Relaxed point defects in SiO2 (I-42d)

Each is one defect in a periodic cell, named by the atoms that it adds and removes. Nearby atoms may have rearranged, and its site needn't be the most stable one. Unless it was free, the lattice is the bulk crystal's, which may come from another functional.

One interstitial Cu atom (CuO32Si16, charge -2, atomic moments summing to 0.5 μB), loosely relaxed in r2SCAN:
49
Lattice="-9.9029 0 0 0 -9.9029 0 -4.9514 -4.9514 7.3149" pbc="T T T"
Si -9.92 -9.831 0.398
O -9.309 -3.618 0.641
O -5.25 -6.297 0.675
O -10.288 -6.047 0.839
O -4.477 -8.801 0.948
O -4.547 -3.785 0.927
O -5.476 -1.324 0.88
O -9.264 -8.465 1.035
O -9.926 -10.846 1.659
Si -4.921 -7.47 1.731
Si -10.168 -2.625 1.734
Si -5.09 -2.563 1.837
Si -9.818 -7.208 1.856
O -6.241 -7.791 2.578
O -6.372 -3.078 2.641
O -3.73 -6.992 2.712
O -11.086 -7.612 2.776
O -8.635 -6.693 2.823
O -11.367 -3.286 2.766
O -3.908 -2.109 2.842
O -8.98 -2.809 2.95
Si -7.345 -7.246 3.635
Si -2.489 -7.365 3.673
Si -7.585 -2.75 3.703
Si -2.601 -2.618 3.659
O -7.263 -11.115 4.208
O -11.88 -11.226 4.415
O -12.736 -8.721 4.48
O -7.784 -8.552 4.499
O -6.739 -6.036 4.476
O -12.14 -6.171 4.719
O -13.056 -3.691 4.746
O -7.496 -3.728 4.949
Si -7.31 -9.904 5.252
Si -12.216 -9.975 5.36
Si -12.604 -4.938 5.662
O -5.857 -9.684 5.928
Si -7.293 -5.175 5.851
O -10.88 -9.514 6.139
O -8.963 -5.337 6.132
O -13.339 -10.433 6.413
O -8.369 -10.253 6.424
O -13.82 -5.423 6.584
O -11.373 -4.464 6.59
O -6.305 -14.242 6.969
Si -14.687 -9.871 7.13
Si -9.732 -9.927 7.198
Cu -6.841 -7.089 7.29
Si -10.008 -5.006 7.278

One interstitial Cu atom (CuO32Si16, charge -3), loosely relaxed in r2SCAN:
49
Lattice="-9.9029 0 0 0 -9.9029 0 -4.9514 -4.9514 7.3149" pbc="T T T"
O -1.579 -9.48 0.105
Si -9.815 -4.452 0.072
Si -9.955 -9.971 0.42
O -5.437 -6.204 0.463
O -10.352 -5.949 0.681
O -4.651 -8.713 0.817
O -4.617 -3.725 0.844
O -5.594 -1.276 0.945
O -9.406 -8.495 1.002
Si -5.198 -7.384 1.545
O -8.884 -4.018 1.468
O -9.556 -11.002 1.661
Si -10.048 -7.177 1.666
Si -5.128 -2.548 1.834
Si -9.728 -2.726 2.046
O -6.585 -7.693 2.269
O -11.453 -7.521 2.419
O -4.086 -6.898 2.617
O -6.323 -3.119 2.729
O -11.268 -2.953 2.686
O -3.866 -2.067 2.727
O -9.016 -6.82 2.869
Si -2.747 -7.289 3.435
Si -7.632 -7.373 3.488
O -8.894 -2.709 3.522
Si -2.563 -2.454 3.612
Si -7.365 -2.875 3.991
O -7.877 -8.815 4.21
O -2.984 -8.641 4.272
O -7.049 -6.271 4.445
O -6.93 -11.293 4.499
O -12.041 -11.082 4.503
O -12.329 -6.12 4.488
O -12.949 -3.609 4.636
O -7.125 -3.957 5.127
Si -7.276 -9.917 5.244
Si -12.367 -9.738 5.339
Si -12.586 -4.906 5.522
O -5.93 -9.443 5.929
O -10.942 -9.275 5.992
Si -7.069 -5.459 6.012
O -8.471 -10.191 6.325
O -11.191 -4.644 6.287
O -8.727 -5.628 6.424
O -13.432 -9.934 6.48
O -13.768 -5.237 6.53
Cu -5.892 -7.323 6.942
Si -9.842 -9.817 7.052
Si -9.962 -5.08 7.252
